Relaxed structures from a DFT study of Cu on Ge's site at the 90° Shockley partial in Ge (Fd-3m)

They can include metastable forms and reference structures, such as a clean host or a free molecule. Learned potentials proposed many of the starting structures, and made any amorphous part.

The defect in the dipole's cell (CuGe575, charge -3, net moment 0.1 μB), relaxed in r2SCAN:
576
Lattice="19.6782 -19.7375 0.0104 21.9969 19.7375 -0.0297 0 0 16.0607" pbc="T T T"
Ge 20.499 -16.862 0.012
Ge 22.779 -16.021 0.012
Ge 15.734 -13.57 0.011
Ge 22.694 -13.563 0.01
Ge 18.05 -12.738 0.014
Ge 24.973 -12.694 0.008
Ge 11.007 -10.301 0.015
Ge 18.022 -10.271 0.01
Ge 24.951 -10.251 0.006
Ge 20.343 -9.45 0.01
Ge 20.377 -6.987 0.01
Ge 27.281 -6.989 0.001
Ge 15.73 -6.159 0.004
Ge 22.701 -6.163 0.008
Ge 29.586 -6.183 0.032
Ge 8.611 -6.143 0.006
Ge 15.835 -3.689 0.006
Ge 22.808 -3.702 0.008
Ge 29.648 -3.739 0.035
Ge 3.819 -2.88 0.018
Ge 18.208 -2.879 0.006
Ge 25.14 -2.879 0.001
Ge 18.524 -0.426 0.011
Ge 1.117 0.408 0.028
Ge 20.858 0.416 -0.009
Ge 35.52 2.819 -0.013
Ge 7.674 2.92 -0.006
Ge 21.156 2.869 0.003
Ge 14.358 3.023 0.017
Ge 30.633 3.576 0.037
Ge 23.505 3.7 0.001
Ge 37.821 3.701 -0.007
Ge 16.661 3.772 0.004
Ge 30.652 6.079 0.012
Ge 16.721 6.208 0.009
Ge 23.611 6.163 -0.001
Ge 33 6.931 -0.009
Ge 19.027 7.013 0
Ge 25.954 6.973 0
Ge 25.981 9.444 -0.004
Ge 12.17 9.475 -0.006
Ge 19.041 9.461 0.005
Ge 14.464 10.296 0.034
Ge 21.346 10.289 -0.007
Ge 28.315 10.26 0.007
Ge 21.302 12.747 -0.007
Ge 28.287 12.739 -0.008
Ge 16.727 13.601 -0.013
Ge 23.61 13.566 -0.014
Ge 23.51 16.027 -0.014
Ge 36.265 -3.692 0.117
Ge 3.487 -0.415 0.078
Ge 7.949 0.451 0.069
Ge 14.451 12.735 0.088
Ge 31.959 -2.994 0.216
Ge 13.924 0.644 0.273
Ge 32.501 -0.626 0.647
Ge 11.604 0.652 1.303
Ge 34.805 -0.793 1.624
Ge 11.043 3.005 1.841
Ge 12.196 -6.082 1.943
Ge 12.232 -3.576 1.872
Ge 24.344 0.403 1.939
Ge 8.717 7.074 1.938
Ge 17.035 -16.873 2.019
Ge 19.329 -16.026 2.021
Ge 19.231 -13.565 2.017
Ge 26.126 -13.526 2
Ge 14.502 -12.8 2.018
Ge 21.532 -12.735 2.015
Ge 14.502 -10.304 2.01
Ge 21.503 -10.277 2.012
Ge 28.385 -10.24 1.987
Ge 16.84 -9.466 2.02
Ge 30.697 -9.474 2.008
Ge 9.838 -9.437 2.024
Ge 23.806 -9.44 2.015
Ge 30.716 -7.052 2.02
Ge 16.876 -6.986 2.022
Ge 23.838 -6.989 2.015
Ge 9.842 -6.927 2.01
Ge 19.221 -6.17 2.02
Ge 26.147 -6.169 2.008
Ge 5.028 -3.687 2.03
Ge 19.33 -3.703 2.024
Ge 26.243 -3.716 2.01
Ge 21.679 -2.877 2.014
Ge 28.557 -2.92 2.045
Ge 7.352 -2.828 2.042
Ge 14.676 -2.814 1.989
Ge 28.816 -0.459 1.966
Ge 21.971 -0.421 1.992
Ge 17.493 0.427 2.04
Ge 39.34 0.394 1.978
Ge 4.262 2.884 2.012
Ge 17.72 2.885 2.015
Ge 24.664 2.857 1.995
Ge 34.185 3.519 2.003
Ge 27.061 3.64 1.989
Ge 20.043 3.707 2.011
Ge 6.506 3.768 1.979
Ge 13.272 3.903 1.998
Ge 34.161 6.038 1.992
Ge 27.131 6.124 1.996
Ge 20.146 6.164 2.007
Ge 13.301 6.309 2.012
Ge 29.494 6.917 2.037
Ge 15.61 7.047 2.017
Ge 22.466 6.997 2.005
Ge 29.507 9.423 2.012
Ge 15.611 9.475 2.03
Ge 22.495 9.46 2.003
Ge 17.902 10.304 2.01
Ge 24.818 10.282 2
Ge 17.838 12.748 2.01
Ge 24.788 12.75 1.997
Ge 20.132 13.567 1.998
Ge 27.111 13.581 2
Ge 20.014 16.021 1.983
Ge 22.302 16.838 1.99
Ge 21.996 19.301 1.995
Ge 32.981 -6.177 2.117
Cu 35.278 -2.994 2.055
Ge 15.179 -0.383 2.083
Ge 4.664 0.432 2.084
Ge 31.725 2.744 2.11
Ge 33.116 -3.738 2.237
Ge 7.081 -0.355 2.193
Ge 31.117 0.332 2.405
Ge 11.745 -0.356 3.606
Ge 35.719 0.305 3.731
Ge 11.129 -2.762 3.909
Ge 38.132 -0.479 3.916
Ge 27.665 0.374 3.938
Ge 9.885 3.857 3.862
Ge 9.874 6.28 3.922
Ge 20.508 -16.859 4.026
Ge 22.785 -16.014 4.029
Ge 15.725 -13.595 4.019
Ge 22.688 -13.563 4.022
Ge 18.043 -12.755 4.021
Ge 24.975 -12.729 4.018
Ge 11.005 -10.307 4.026
Ge 18.021 -10.287 4.022
Ge 24.94 -10.285 4.018
Ge 20.342 -9.462 4.02
Ge 27.232 -9.464 4.001
Ge 13.334 -9.432 4.008
Ge 20.378 -7 4.022
Ge 27.239 -7.037 4.015
Ge 13.351 -6.926 3.985
Ge 29.547 -6.304 4.017
Ge 22.698 -6.168 4.02
Ge 8.678 -6.056 4.028
Ge 15.713 -6.131 4.027
Ge 29.553 -3.9 4.048
Ge 36.234 -3.8 3.951
Ge 22.804 -3.711 4.017
Ge 15.788 -3.648 4.035
Ge 8.668 -3.534 4.021
Ge 3.79 -2.89 4.027
Ge 18.183 -2.863 4.031
Ge 25.126 -2.888 4.012
Ge 3.467 -0.426 4.032
Ge 25.351 -0.43 3.988
Ge 1.137 0.415 4.002
Ge 20.875 0.414 4.034
Ge 28.172 2.806 4.034
Ge 35.485 2.785 3.989
Ge 14.297 2.913 3.982
Ge 21.167 2.869 4.014
Ge 7.621 3.015 4.013
Ge 16.609 3.718 4.019
Ge 23.517 3.697 4.002
Ge 37.795 3.674 3.982
Ge 16.7 6.172 4.021
Ge 23.622 6.165 4.005
Ge 33 6.921 4.007
Ge 19.01 6.989 4.013
Ge 25.968 6.978 4
Ge 12.16 7.078 4.017
Ge 19.033 9.441 4.009
Ge 12.157 9.496 4.024
Ge 25.999 9.459 4.001
Ge 14.465 10.263 4.044
Ge 21.336 10.277 4.012
Ge 28.339 10.293 4.011
Ge 21.293 12.735 4.003
Ge 28.335 12.79 4.001
Ge 23.599 13.554 4.003
Ge 23.491 16.013 3.994
Ge 18.82 16.799 3.993
Ge 18.501 -0.409 4.087
Ge 14.037 0.451 4.062
Ge 30.619 3.564 4.142
Ge 30.646 6.071 4.078
Ge 14.458 12.683 4.064
Ge 16.738 13.527 4.067
Ge 31.781 -3.018 4.181
Ge 8.05 0.626 4.298
Ge 31.234 -0.671 4.72
Ge 10.361 0.642 5.339
Ge 28.918 -0.643 5.753
Ge 34.907 -0.486 5.897
Ge 39.328 0.384 5.911
Ge 10.923 2.984 5.869
Ge 17.009 -16.885 6.019
Ge 19.309 -16.04 6.031
Ge 19.218 -13.578 6.032
Ge 26.124 -13.51 6.04
Ge 14.549 -12.748 6.025
Ge 21.523 -12.748 6.032
Ge 14.525 -10.268 6.014
Ge 21.49 -10.29 6.032
Ge 28.389 -10.254 6.003
Ge 23.794 -9.46 6.025
Ge 30.688 -9.453 6.04
Ge 9.837 -9.444 6.035
Ge 16.858 -9.449 6.026
Ge 16.89 -6.978 6.024
Ge 23.818 -7.012 6.029
Ge 30.689 -7.032 6.049
Ge 9.842 -6.938 6.03
Ge 19.231 -6.167 6.027
Ge 26.123 -6.203 6.022
Ge 12.191 -6.09 6.009
Ge 26.172 -3.766 6.033
Ge 5.011 -3.71 6.023
Ge 19.341 -3.705 6.027
Ge 12.222 -3.587 5.982
Ge 28.47 -3.02 6.023
Ge 35.2 -2.961 6.002
Ge 21.688 -2.876 6.025
Ge 7.312 -2.823 6.016
Ge 21.984 -0.424 6.036
Ge 24.317 0.42 6.015
Ge 4.268 2.897 6.025
Ge 17.706 2.876 6.029
Ge 24.638 2.873 6.021
Ge 13.233 3.747 5.998
Ge 20.04 3.698 6.02
Ge 27.012 3.682 6.017
Ge 34.313 3.666 6.013
Ge 6.518 3.792 6.042
Ge 34.224 6.139 6.015
Ge 13.269 6.192 6.008
Ge 20.143 6.16 6.02
Ge 27.112 6.152 6.019
Ge 15.575 6.997 6.031
Ge 22.469 6.984 6.015
Ge 29.467 6.96 6.049
Ge 8.732 7.05 5.957
Ge 15.595 9.436 6.046
Ge 22.496 9.447 6.014
Ge 29.497 9.449 6.026
Ge 17.905 10.232 6.036
Ge 24.819 10.266 6.012
Ge 17.876 12.663 6.032
Ge 24.785 12.734 6.006
Ge 20.145 13.556 6.019
Ge 27.104 13.561 6.007
Ge 20.047 16.014 5.985
Ge 22.331 16.844 6.007
Ge 22.025 19.311 5.974
Ge 32.988 -6.254 6.083
Ge 32.958 -3.829 6.145
Ge 14.633 -2.814 6.069
Ge 6.801 -0.385 6.126
Ge 4.496 0.429 6.063
Ge 17.322 0.431 6.097
Ge 31.998 2.785 6.132
Ge 14.895 -0.345 6.201
Ge 32.633 0.37 6.413
Ge 10.229 -0.387 7.617
Ge 10.852 -2.8 7.913
Ge 27.939 0.338 7.85
Ge 36.029 0.361 7.884
Ge 9.89 3.845 7.911
Ge 20.5 -16.862 8.04
Ge 22.78 -16.022 8.041
Ge 15.73 -13.577 8.039
Ge 22.693 -13.563 8.039
Ge 18.048 -12.743 8.042
Ge 24.972 -12.694 8.038
Ge 11.004 -10.296 8.048
Ge 18.019 -10.275 8.04
Ge 24.949 -10.251 8.036
Ge 13.342 -9.455 8.024
Ge 20.34 -9.453 8.039
Ge 27.251 -9.43 8.012
Ge 13.375 -6.967 8.001
Ge 20.373 -6.989 8.041
Ge 27.274 -6.99 8.03
Ge 15.729 -6.158 8.034
Ge 22.698 -6.165 8.038
Ge 8.611 -6.141 8.035
Ge 36.307 -3.798 8.012
Ge 8.528 -3.664 8.024
Ge 15.833 -3.688 8.036
Ge 22.797 -3.702 8.042
Ge 3.83 -2.88 8.05
Ge 18.205 -2.878 8.036
Ge 25.126 -2.877 8.036
Ge 18.522 -0.425 8.042
Ge 25.515 -0.433 7.961
Ge 38.336 -0.448 7.969
Ge 20.856 0.416 8.021
Ge 28.208 2.806 7.985
Ge 35.518 2.804 8.019
Ge 7.673 2.918 8.024
Ge 21.156 2.868 8.032
Ge 14.358 3.021 8.047
Ge 23.503 3.701 8.03
Ge 37.821 3.692 8.015
Ge 16.661 3.768 8.035
Ge 30.649 6.081 8.04
Ge 16.722 6.204 8.039
Ge 23.611 6.162 8.028
Ge 9.867 6.266 7.966
Ge 32.995 6.938 8.018
Ge 12.166 7.043 8.011
Ge 19.033 6.997 8.037
Ge 25.953 6.973 8.029
Ge 19.052 9.44 8.042
Ge 25.982 9.443 8.025
Ge 12.163 9.464 8.019
Ge 21.352 10.281 8.026
Ge 28.316 10.261 8.036
Ge 21.315 12.738 8.02
Ge 28.289 12.74 8.022
Ge 16.727 13.505 8.021
Ge 23.619 13.565 8.019
Ge 23.524 16.027 8.01
Ge 18.887 16.819 8
Ge 29.581 -6.189 8.051
Ge 29.613 -3.742 8.063
Ge 3.491 -0.416 8.108
Ge 1.121 0.407 8.052
Ge 7.949 0.45 8.099
Ge 30.625 3.576 8.06
Ge 14.463 10.264 8.057
Ge 14.434 12.697 8.087
Ge 31.928 -2.993 8.19
Ge 13.924 0.643 8.304
Ge 32.487 -0.647 8.694
Ge 11.604 0.651 9.335
Ge 34.798 -0.638 9.732
Ge 12.233 -3.575 9.904
Ge 11.043 3.004 9.872
Ge 17.04 -16.863 10.044
Ge 19.334 -16.021 10.049
Ge 19.231 -13.563 10.047
Ge 26.126 -13.525 10.03
Ge 14.501 -12.801 10.045
Ge 21.533 -12.734 10.045
Ge 14.499 -10.303 10.039
Ge 21.503 -10.276 10.043
Ge 28.382 -10.243 10.016
Ge 30.695 -9.486 10.036
Ge 23.806 -9.439 10.045
Ge 30.69 -7.066 10.046
Ge 23.836 -6.987 10.045
Ge 9.841 -6.923 10.04
Ge 26.146 -6.168 10.039
Ge 12.195 -6.08 9.974
Ge 26.238 -3.714 10.042
Ge 35.23 -3.025 10.043
Ge 21.672 -2.876 10.046
Ge 14.675 -2.814 10.02
Ge 28.805 -0.451 9.986
Ge 21.966 -0.421 10.023
Ge 24.338 0.405 9.972
Ge 39.358 0.408 10.004
Ge 4.263 2.885 10.042
Ge 17.72 2.883 10.047
Ge 24.66 2.858 10.026
Ge 34.174 3.522 10.021
Ge 27.055 3.642 10.019
Ge 20.045 3.699 10.044
Ge 6.508 3.769 10.009
Ge 13.273 3.902 10.029
Ge 34.156 6.046 10.017
Ge 27.129 6.125 10.026
Ge 20.151 6.152 10.042
Ge 13.301 6.308 10.043
Ge 15.611 7.042 10.048
Ge 22.469 6.992 10.036
Ge 8.718 7.072 9.969
Ge 29.506 9.425 10.041
Ge 22.501 9.454 10.035
Ge 17.909 10.282 10.044
Ge 24.822 10.279 10.031
Ge 17.861 12.726 10.047
Ge 24.797 12.747 10.028
Ge 20.151 13.555 10.029
Ge 27.117 13.582 10.031
Ge 20.045 16.008 10.012
Ge 22.327 16.841 10.015
Ge 22.011 19.305 10.025
Ge 16.838 -9.466 10.05
Ge 9.835 -9.43 10.055
Ge 16.874 -6.985 10.053
Ge 32.98 -6.273 10.14
Ge 19.219 -6.17 10.051
Ge 5.043 -3.686 10.059
Ge 19.324 -3.702 10.056
Ge 28.553 -2.914 10.081
Ge 7.362 -2.827 10.072
Ge 15.178 -0.383 10.114
Ge 4.668 0.433 10.113
Ge 17.492 0.426 10.071
Ge 31.71 2.755 10.136
Ge 29.491 6.921 10.064
Ge 15.613 9.47 10.062
Ge 32.959 -3.849 10.206
Ge 7.085 -0.356 10.225
Ge 31.102 0.344 10.427
Ge 11.747 -0.355 11.639
Ge 35.749 0.344 11.842
Ge 11.132 -2.76 11.942
Ge 9.887 3.86 11.893
Ge 15.723 -13.59 12.048
Ge 24.977 -12.727 12.048
Ge 24.942 -10.283 12.048
Ge 27.235 -9.461 12.032
Ge 13.333 -9.43 12.038
Ge 27.241 -7.034 12.045
Ge 13.35 -6.925 12.014
Ge 22.803 -3.709 12.048
Ge 25.126 -2.887 12.046
Ge 25.352 -0.429 12.016
Ge 38.169 -0.444 11.957
Ge 1.144 0.42 12.035
Ge 27.668 0.377 11.971
Ge 35.484 2.816 12.003
Ge 14.298 2.914 12.013
Ge 21.167 2.865 12.048
Ge 7.622 3.017 12.044
Ge 23.516 3.695 12.036
Ge 37.806 3.679 12.015
Ge 23.623 6.162 12.038
Ge 9.876 6.283 11.953
Ge 32.996 6.926 12.036
Ge 19.013 6.983 12.044
Ge 25.968 6.976 12.033
Ge 12.163 7.081 12.048
Ge 19.038 9.435 12.048
Ge 26.001 9.457 12.034
Ge 21.341 10.272 12.041
Ge 28.339 10.292 12.042
Ge 21.304 12.729 12.039
Ge 28.337 12.789 12.033
Ge 23.607 13.554 12.031
Ge 23.512 16.012 12.019
Ge 18.898 16.839 12.022
Ge 20.509 -16.854 12.057
Ge 22.788 -16.012 12.059
Ge 22.69 -13.56 12.053
Ge 18.044 -12.754 12.053
Ge 11.004 -10.303 12.053
Ge 18.021 -10.287 12.052
Ge 20.342 -9.462 12.052
Ge 20.377 -6.999 12.052
Ge 29.552 -6.302 12.053
Ge 22.698 -6.167 12.052
Ge 8.679 -6.054 12.059
Ge 15.711 -6.131 12.058
Ge 29.579 -3.896 12.069
Ge 36.323 -3.762 12.082
Ge 15.786 -3.648 12.067
Ge 8.671 -3.532 12.054
Ge 3.806 -2.888 12.052
Ge 18.179 -2.863 12.065
Ge 3.473 -0.424 12.062
Ge 18.5 -0.41 12.119
Ge 20.874 0.412 12.068
Ge 14.037 0.452 12.093
Ge 28.167 2.809 12.064
Ge 16.609 3.719 12.051
Ge 30.642 6.078 12.104
Ge 16.701 6.173 12.056
Ge 12.158 9.501 12.058
Ge 14.471 10.26 12.079
Ge 14.452 12.683 12.122
Ge 16.727 13.532 12.067
Ge 31.813 -3.007 12.236
Ge 30.611 3.575 12.172
Ge 8.052 0.628 12.329
Ge 31.237 -0.65 12.728
Ge 10.363 0.644 13.371
Ge 28.923 -0.651 13.778
Ge 10.924 2.986 13.901
Ge 14.525 -10.267 14.044
Ge 28.392 -10.251 14.035
Ge 12.191 -6.091 14.04
Ge 12.223 -3.588 14.014
Ge 7.312 -2.822 14.047
Ge 34.884 -0.462 13.962
Ge 24.324 0.418 14.049
Ge 39.338 0.402 13.971
Ge 34.311 3.67 14.047
Ge 13.234 3.751 14.029
Ge 34.224 6.142 14.039
Ge 13.27 6.197 14.04
Ge 22.469 6.985 14.047
Ge 8.734 7.054 13.989
Ge 22.496 9.449 14.048
Ge 24.819 10.267 14.043
Ge 24.785 12.735 14.039
Ge 20.142 13.561 14.039
Ge 27.104 13.562 14.038
Ge 20.068 16.02 14.031
Ge 22.346 16.848 14.024
Ge 22.03 19.314 14.004
Ge 17.012 -16.871 14.059
Ge 19.314 -16.034 14.063
Ge 19.221 -13.573 14.065
Ge 26.125 -13.508 14.07
Ge 14.55 -12.745 14.057
Ge 21.525 -12.745 14.063
Ge 21.493 -10.287 14.063
Ge 23.797 -9.458 14.056
Ge 9.838 -9.446 14.066
Ge 16.858 -9.449 14.057
Ge 30.691 -9.447 14.075
Ge 16.89 -6.978 14.054
Ge 23.821 -7.01 14.06
Ge 30.694 -7.025 14.087
Ge 9.842 -6.939 14.061
Ge 19.232 -6.167 14.058
Ge 26.127 -6.204 14.055
Ge 32.992 -6.24 14.14
Ge 26.189 -3.768 14.056
Ge 5.012 -3.709 14.055
Ge 19.342 -3.705 14.057
Ge 28.494 -3.03 14.055
Ge 21.69 -2.876 14.058
Ge 35.217 -2.928 14.093
Ge 14.633 -2.815 14.101
Ge 21.989 -0.425 14.067
Ge 4.497 0.43 14.095
Ge 17.321 0.431 14.128
Ge 4.268 2.899 14.057
Ge 17.707 2.876 14.061
Ge 24.64 2.872 14.053
Ge 20.04 3.698 14.052
Ge 27.014 3.68 14.053
Ge 6.518 3.794 14.072
Ge 20.144 6.16 14.053
Ge 27.113 6.151 14.051
Ge 15.576 7.006 14.063
Ge 29.468 6.959 14.083
Ge 15.595 9.448 14.088
Ge 29.497 9.448 14.057
Ge 17.899 10.26 14.052
Ge 17.86 12.701 14.07
Ge 32.977 -3.815 14.208
Ge 6.801 -0.384 14.157
Ge 14.895 -0.345 14.232
Ge 31.991 2.797 14.153
Ge 32.599 0.386 14.441
Ge 10.228 -0.387 15.647
Ge 10.849 -2.801 15.944
Ge 27.958 0.335 15.885
Ge 36.009 0.391 15.942
Ge 9.89 3.848 15.942
Ge 27.253 -9.429 16.044
Ge 13.376 -6.969 16.032
Ge 38.315 -0.451 16
Ge 25.53 -0.435 15.992
Ge 28.218 2.804 16.017
Ge 9.87 6.271 15.997
Ge 12.168 7.052 16.042
Ge 18.867 16.815 16.01
Ge 13.344 -9.457 16.056
Ge 8.524 -3.665 16.055
